Relaxed structures from a DFT study of Bi on Si's site next to interstitial H in Si (Fd-3m)

They can include metastable forms, forms that only their symmetry keeps from distorting, and reference structures, such as a clean host or a free molecule. Many lattices were held, and may come from another functional. Learned potentials proposed many of the starting structures, and made any amorphous part.

A supercell with the defect (1 Bi, 1 H and 215 Si atoms), relaxed in r2SCAN:
217
Lattice="16.3327 0 0 0 0 16.3327 0 -16.3327 0" pbc="T T T"
Si 6.234 -4.848 0.571
Si 3.319 -1.932 0.571
Si 0.661 -15.629 0.675
Si 6.126 -15.64 0.679
Si 11.571 -15.65 0.68
Si 3.401 -12.928 0.678
Si 8.849 -12.928 0.68
Si 14.285 -12.926 0.679
Si 0.675 -10.213 0.678
Si 6.126 -10.209 0.679
Si 11.573 -10.214 0.679
Si 3.413 -7.496 0.667
Si 8.87 -7.506 0.675
Si 14.286 -7.492 0.678
Si 0.671 -4.754 0.667
Si 11.572 -4.766 0.678
Si 8.859 -2.04 0.679
Si 14.29 -2.041 0.679
Si 4.765 -14.283 2.041
Si 10.217 -14.282 2.04
Si 15.64 -14.28 2.043
Si 2.039 -11.57 2.039
Si 7.488 -11.568 2.041
Si 12.92 -11.579 2.042
Si 4.762 -8.854 2.043
Si 10.219 -8.859 2.043
Si 15.613 -8.886 2.036
Si 1.964 -6.202 1.987
Si 7.521 -6.149 2.034
Si 12.93 -6.127 2.039
Si 10.216 -3.402 2.041
Si 15.645 -3.404 2.043
Si 12.931 -0.679 2.041
Si 2.017 -0.646 2.034
Si 7.521 -0.646 2.028
Bi 4.608 -3.559 2.198
Si 3.405 -15.647 3.4
Si 8.866 -15.634 3.404
Si 14.286 -15.648 3.405
Si 0.678 -12.929 3.403
Si 6.127 -12.927 3.404
Si 11.568 -12.931 3.405
Si 3.399 -10.216 3.406
Si 8.851 -10.213 3.405
Si 14.269 -10.23 3.406
Si 0.628 -7.539 3.389
Si 6.138 -7.496 3.392
Si 11.57 -7.489 3.403
Si 8.853 -4.761 3.4
Si 14.284 -4.767 3.406
Si 0.671 -2.029 3.392
Si 11.572 -2.039 3.404
Si 6.234 -1.932 3.486
Si 2.933 -5.233 3.872
Si 2.042 -14.289 4.764
Si 7.491 -14.285 4.765
Si 12.929 -14.289 4.766
Si 4.766 -11.57 4.766
Si 10.211 -11.57 4.766
Si 15.649 -11.572 4.766
Si 2.041 -8.855 4.764
Si 7.491 -8.852 4.764
Si 12.928 -8.85 4.766
Si 4.819 -6.202 4.841
H 2.046 -6.12 4.76
Si 10.21 -6.125 4.764
Si 15.644 -6.125 4.764
Si 7.52 -3.395 4.788
Si 12.929 -3.401 4.766
Si 1.964 -3.348 4.841
Si 10.214 -0.676 4.765
Si 15.647 -0.676 4.764
Si 4.772 -0.646 4.788
Si 0.681 -15.652 6.125
Si 6.13 -15.629 6.145
Si 11.57 -15.649 6.128
Si 3.402 -12.929 6.127
Si 8.85 -12.929 6.128
Si 14.291 -12.932 6.127
Si 0.68 -10.213 6.125
Si 6.127 -10.213 6.13
Si 11.567 -10.209 6.127
Si 8.847 -7.486 6.124
Si 14.286 -7.486 6.125
Si 6.138 -4.754 6.134
Si 11.57 -4.764 6.127
Si 3.413 -2.029 6.134
Si 8.87 -2.036 6.144
Si 14.286 -2.04 6.13
Si 3.415 -7.538 6.177
Si 0.628 -4.751 6.177
Si 4.762 -14.28 7.498
Si 10.209 -14.29 7.487
Si 15.651 -14.293 7.486
Si 2.039 -11.572 7.489
Si 7.489 -11.571 7.486
Si 12.931 -11.568 7.486
Si 4.768 -8.886 7.524
Si 10.207 -8.848 7.486
Si 15.655 -8.844 7.483
Si 2.041 -6.125 7.494
Si 7.491 -6.125 7.491
Si 12.928 -6.127 7.489
Si 4.762 -3.404 7.493
Si 10.219 -3.404 7.498
Si 15.613 -3.398 7.525
Si 2.041 -0.676 7.491
Si 7.489 -0.678 7.489
Si 12.928 -0.677 7.486
Si 8.849 -15.65 8.849
Si 14.29 -15.652 8.848
Si 0.678 -12.932 8.847
Si 11.57 -12.929 8.847
Si 8.847 -10.209 8.847
Si 14.293 -10.206 8.845
Si 11.567 -7.488 8.847
Si 6.126 -2.041 8.848
Si 3.401 -15.648 8.852
Si 6.126 -12.926 8.853
Si 3.399 -10.23 8.869
Si 0.68 -7.486 8.852
Si 6.127 -7.492 8.851
Si 3.399 -4.767 8.854
Si 8.851 -4.766 8.852
Si 14.269 -4.767 8.869
Si 0.675 -2.04 8.852
Si 11.573 -2.041 8.853
Si 2.039 -14.289 10.209
Si 7.488 -14.289 10.207
Si 12.931 -14.29 10.207
Si 4.763 -11.579 10.218
Si 10.209 -11.568 10.207
Si 15.652 -11.568 10.206
Si 2.039 -8.85 10.21
Si 7.489 -8.847 10.21
Si 12.931 -8.848 10.206
Si 4.766 -6.127 10.208
Si 10.211 -6.127 10.209
Si 15.649 -6.127 10.21
Si 2.039 -3.401 10.209
Si 7.488 -3.402 10.207
Si 12.92 -3.403 10.218
Si 4.764 -0.679 10.207
Si 10.21 -0.678 10.207
Si 15.652 -0.677 10.21
Si 11.569 -15.651 11.569
Si 0.677 -15.649 11.568
Si 6.125 -15.65 11.566
Si 3.4 -12.931 11.57
Si 8.848 -12.93 11.569
Si 14.291 -12.929 11.568
Si 0.678 -10.209 11.57
Si 6.126 -10.214 11.564
Si 11.57 -10.209 11.568
Si 3.402 -7.489 11.568
Si 8.85 -7.489 11.568
Si 14.29 -7.489 11.57
Si 0.678 -4.764 11.568
Si 6.127 -4.766 11.566
Si 11.568 -4.767 11.57
Si 3.401 -2.039 11.566
Si 8.849 -2.041 11.566
Si 14.285 -2.041 11.564
Si 4.765 -14.282 12.92
Si 10.21 -14.29 12.928
Si 15.651 -14.29 12.928
Si 2.039 -11.57 12.927
Si 7.488 -11.569 12.928
Si 12.931 -11.568 12.928
Si 4.762 -8.859 12.918
Si 10.209 -8.848 12.928
Si 15.651 -8.848 12.931
Si 2.042 -6.125 12.928
Si 7.491 -6.126 12.924
Si 12.929 -6.127 12.927
Si 4.765 -3.402 12.922
Si 10.217 -3.401 12.921
Si 15.64 -3.404 12.919
Si 2.041 -0.676 12.924
Si 7.49 -0.677 12.924
Si 12.931 -0.678 12.928
Si 8.848 -15.651 14.29
Si 14.289 -15.65 14.289
Si 3.401 -15.634 14.272
Si 0.677 -12.929 14.287
Si 6.125 -12.928 14.288
Si 11.569 -12.93 14.29
Si 3.401 -10.213 14.287
Si 8.849 -10.211 14.289
Si 14.29 -10.209 14.291
Si 0.681 -7.486 14.291
Si 6.13 -7.506 14.268
Si 11.57 -7.489 14.287
Si 3.405 -4.761 14.285
Si 8.866 -4.766 14.272
Si 14.286 -4.766 14.287
Si 0.661 -2.037 14.268
Si 6.126 -2.04 14.279
Si 11.571 -2.041 14.288
Si 2.041 -14.285 15.647
Si 7.49 -14.286 15.648
Si 12.931 -14.289 15.65
Si 4.765 -11.568 15.65
Si 10.21 -11.569 15.65
Si 15.652 -11.571 15.648
Si 2.041 -8.852 15.647
Si 7.489 -8.851 15.649
Si 12.928 -8.847 15.648
Si 4.772 -6.149 15.617
Si 10.214 -6.126 15.647
Si 15.647 -6.125 15.647
Si 2.017 -3.395 15.617
Si 7.521 -3.389 15.617
Si 10.214 -0.677 15.648
Si 15.649 -0.678 15.649
Si 4.777 -0.646 15.617
Si 12.931 -3.402 15.65
